Relaxed surfaces of NiPd3S (R-3c)

Miller indices refer to the conventional cell with roughly a = 7.4 Å, c = 8.7 Å. A slab's termination, or an adsorbate's site, needn't be the most stable one. Unless it was free, the lattice is the bulk crystal's, which may come from another functional.

A (10-11) slab (12 Ni, 36 Pd and 12 S atoms), relaxed in r2SCAN with the first 28 atoms held:
60
Lattice="5.1604 0 0 0.3699 10.3142 0 0 0 29.7406" pbc="T T F"
Ni 3.593 1.625 11.574
Pd 0.359 3.484 11.574
Ni 3.778 6.782 11.574
Pd 0.544 8.641 11.574
Pd 2.939 4.23 12.294
Pd 3.124 9.387 12.294
S 4.79 0.383 12.863
S 4.975 5.541 12.863
Pd 1.666 1.694 13.432
Pd 1.851 6.851 13.432
Pd 4.246 2.44 14.151
Ni 1.013 4.299 14.151
Pd 4.431 7.598 14.151
Ni 1.198 9.456 14.151
Pd 3.593 5.046 14.87
Pd 3.778 10.203 14.87
S 2.21 3.058 15.439
S 2.395 8.215 15.439
Pd 0.828 1.07 16.008
Pd 1.013 6.227 16.008
Ni 3.408 1.817 16.728
Pd 0.174 3.675 16.728
Ni 3.593 6.974 16.728
Pd 0.359 8.832 16.728
Pd 2.754 4.422 17.447
Pd 2.939 9.579 17.447
S 4.606 0.575 18.016
S 4.79 5.732 18.016
Pd 3.394 9.259 7.302
S 4.941 0.21 7.746
S 5.264 5.456 7.882
Pd 1.865 1.366 8.299
Pd 2.039 6.697 8.32
Pd 4.486 2.207 8.925
Ni 1.361 9.227 8.941
Pd 4.604 7.411 9.017
Ni 1.2 4.083 9.067
Pd 3.782 4.82 9.643
Pd 4.02 10.016 9.794
S 2.535 2.814 10.106
S 2.614 8.08 10.29
Pd 1.006 0.887 10.876
Pd 1.202 6.032 10.877
Pd 1.544 1.923 18.588
Pd 1.725 7.081 18.565
Pd 4.106 2.625 19.241
Ni 0.823 4.484 19.246
Pd 4.329 7.81 19.226
Ni 0.994 9.655 19.286
Pd 3.36 5.303 19.863
Pd 3.062 0.202 20.165
Ni 2.154 3.217 20.833
Ni 2.378 8.231 20.826
Pd 0.448 1.254 21.059
Pd 0.773 6.293 21.13
Pd 4.791 3.818 21.63
Pd 5.027 8.844 21.636
S 1.959 9.874 21.992
Pd 3.394 6.352 22.249
S 1.804 4.626 22.331

A (10-11) slab (6 Ni, 18 Pd and 6 S atoms), relaxed in r2SCAN with the first 12 atoms held:
30
Lattice="5.1604 0 0 -0.185 5.1571 0 0 0 29.1716" pbc="T T F"
Pd 1.013 2.977 11.724
S 4.79 4.965 12.294
Pd 3.593 1.796 12.863
Ni 1.013 1.05 13.582
Pd 2.754 4.348 13.582
Pd 0.174 3.601 14.301
S 2.21 2.291 14.87
Pd 4.246 0.981 15.439
Pd 1.666 0.234 16.159
Ni 3.408 3.532 16.159
Pd 0.828 2.786 16.878
S 4.606 4.774 17.447
S 5.06 0.107 7.281
Pd 3.816 2.022 7.881
Pd 2.941 4.602 8.448
Ni 1.213 1.249 8.502
Pd 0.369 3.847 9.103
S 2.314 2.655 9.62
Pd 4.504 1.106 10.366
Pd 1.922 0.424 11.046
Ni 3.61 3.665 10.998
Pd 3.41 1.648 18.003
Pd 2.476 4.191 18.617
Ni 0.793 0.885 18.815
Pd -0.089 3.434 19.376
S 1.838 1.601 20.536
Pd 3.9 0.512 20.551
Ni 3.093 3.152 20.918
Pd 1.155 4.764 21.378
Pd 0.227 2.327 21.903

A (11-20) slab (6 Ni, 18 Pd and 6 S atoms), relaxed in r2SCAN:
30
Lattice="5.1604 0 0 -0.3699 7.1564 0 0 0 24.3847" pbc="T T F"
S 2.446 6.999 7.199
Pd 0.516 0.501 7.307
Pd 1.712 3.363 7.515
Pd 3.903 5.111 7.575
Ni 3.494 1.519 8.361
S 4.815 3.191 8.448
Ni 1.386 5.777 8.56
Pd 1.153 1.71 9.624
Pd 4.201 6.619 9.751
Pd 2.728 4.074 10.029
Pd 0.149 4.188 10.554
Pd 1.67 6.659 10.933
Pd 3.747 1.701 11.132
S 0.121 0.199 11.992
Ni 1.294 2.03 12.142
Ni 3.69 5.608 12.195
S 2.515 3.778 12.345
Pd 0.981 5.281 13.205
Pd 4.434 3.082 13.403
Pd 2.914 0.611 13.784
Pd 0.333 0.498 14.307
Pd 1.804 3.042 14.586
Pd 3.548 5.29 14.713
Ni 4.151 2.202 15.776
S 2.05 6.77 15.891
Ni 0.729 5.099 15.975
Pd 1.509 1.535 16.762
Pd 4.109 6.944 16.821
Pd 2.911 4.08 17.03
S 0.051 3.422 17.138

A (10-10) slab (10 Ni, 30 Pd and 10 S atoms), relaxed in r2SCAN:
50
Lattice="7.4276 0 0 0 8.6118 0 0 0 23.2052" pbc="T T F"
S 0.209 1.029 7.061
S 7.219 5.335 7.061
Pd 2.346 2.064 7.166
Pd 5.081 6.369 7.166
Ni 7.243 3.158 7.329
Ni 0.185 7.464 7.329
Pd 5.324 0.776 7.423
Pd 2.103 5.082 7.423
Pd 4.579 3.577 7.559
Pd 2.849 7.883 7.559
Pd 1.114 0.661 9.206
Pd 6.314 4.967 9.206
Ni 3.652 1.801 9.412
Ni 3.775 6.106 9.412
Pd 6.306 2.148 9.593
Pd 1.335 3.478 9.582
S 3.591 3.987 9.562
Pd 1.122 6.454 9.593
Pd 6.093 7.784 9.582
S 3.836 8.293 9.562
Pd 4.999 3.653 11.4
Pd 2.429 7.959 11.4
Ni 0.022 0.718 11.603
Pd 4.847 0.718 11.603
S 0 2.871 11.603
Pd 2.581 5.024 11.603
Ni 7.406 5.024 11.603
S 0 7.176 11.603
Pd 2.429 2.088 11.805
Pd 4.999 6.394 11.805
S 3.836 1.754 13.643
Pd 6.093 2.263 13.624
Pd 1.122 3.593 13.612
S 3.591 6.06 13.643
Pd 1.335 6.569 13.624
Pd 6.306 7.899 13.612
Ni 3.775 3.941 13.793
Ni 3.652 8.247 13.793
Pd 1.114 0.774 13.999
Pd 6.314 5.08 13.999
Pd 2.849 2.164 15.646
Pd 4.579 6.47 15.646
Pd 5.324 0.66 15.782
Pd 2.103 4.966 15.782
Ni 0.185 2.584 15.876
Ni 7.243 6.889 15.876
Pd 5.081 3.678 16.039
Pd 2.346 7.984 16.039
S 0.209 0.406 16.145
S 7.219 4.712 16.145

A (11-23) slab (20 Ni, 60 Pd and 20 S atoms), relaxed in r2SCAN:
100
Lattice="10.3209 0 0 0.185 11.7019 0 0 0 25.636" pbc="T T F"
S 2.593 10.255 7.335
S 10.347 1.935 7.839
S 5.154 1.987 7.839
Pd 2 3.436 8.097
Pd 7.152 3.404 8.106
Pd 0.689 11.363 8.056
Pd 5.95 11.457 8.084
Pd 3.122 0.748 8.246
Pd 9.753 4.153 8.231
Pd 4.625 4.26 8.167
Pd 3.999 7.3 8.231
Pd 9.038 7.288 8.268
Pd 8.33 0.833 8.421
Ni 1.072 6.112 8.433
Pd 1.256 8.67 8.385
Ni 6.311 6.242 8.455
Pd 6.497 8.839 8.601
Ni 3.926 9.816 8.9
S 8.049 5.383 9.026
S 2.912 5.466 8.988
Ni 9.117 9.804 9.015
Ni 1 1.689 9.774
Ni 6.06 1.759 9.79
Pd 3.609 2.777 10.32
Pd 8.699 2.752 10.449
Pd 1.872 10.584 10.44
Pd 0.245 7.184 10.529
Pd 7.138 10.866 10.462
Pd 0.954 4.437 10.585
Pd 6.135 4.466 10.609
Pd 5.411 7.16 10.58
S 5.195 9.5 10.593
Pd 4.246 0.097 10.733
Pd 2.806 7.945 10.679
Pd 9.51 0.124 10.776
Pd 7.997 8.051 10.774
S 10.094 9.463 10.841
Ni 3.605 5.329 11.005
Ni 8.77 5.341 11.036
S 2.196 1.431 11.554
S 7.195 1.361 11.557
Ni 6.186 8.982 12.437
Pd 0.245 2.509 12.472
Pd 5.399 2.538 12.503
Ni 1.054 8.873 12.472
Pd 3.617 9.893 12.575
Pd 1.654 6.164 12.668
Pd 6.828 6.218 12.746
Pd 8.699 9.979 12.685
S 4.79 4.884 12.818
S 9.951 4.884 12.818
Pd 2.753 3.549 12.89
Pd 7.927 3.603 12.968
Pd 1.067 11.49 12.951
Pd 4.182 7.229 13.133
Pd 6.149 11.576 13.061
Ni 3.395 0.785 13.199
Ni 8.527 0.894 13.164
Pd 9.336 7.258 13.164
S 7.385 8.336 14.082
S 2.386 8.406 14.079
Ni 0.811 4.426 14.6
Ni 5.976 4.438 14.631
S 9.808 0.304 14.795
Pd 1.584 1.716 14.862
Pd 10.392 9.643 14.86
Pd 5.335 9.67 14.903
S 4.386 0.267 15.043
Pd 6.775 1.822 14.957
Pd 3.446 5.301 15.027
Pd 4.17 2.607 15.056
Pd 9.336 2.583 15.107
Pd 8.627 5.33 15.051
Pd 0.882 7.015 15.187
Pd 2.628 10.603 15.174
Pd 7.894 10.885 15.196
Pd 5.972 6.99 15.316
Ni 3.521 8.008 15.846
Ni 8.581 8.078 15.862
S 6.669 4.301 16.648
S 1.532 4.384 16.61
Ni 0.649 11.665 16.621
Ni 5.84 11.653 16.736
Pd 3.084 0.928 17.035
Ni 3.27 3.525 17.182
Ni 8.509 3.655 17.203
Pd 1.251 8.934 17.216
Pd 8.325 1.097 17.251
Pd 0.543 2.479 17.368
Pd 5.582 2.467 17.405
Pd 10.149 5.614 17.405
Pd 6.459 9.019 17.39
Pd 4.956 5.507 17.469
Pd 7.581 6.331 17.539
Pd 2.429 6.363 17.53
Pd 3.816 10.012 17.553
Pd 9.077 10.106 17.58
S 4.427 7.78 17.797
S 9.555 7.832 17.797
S 7.173 11.214 18.301
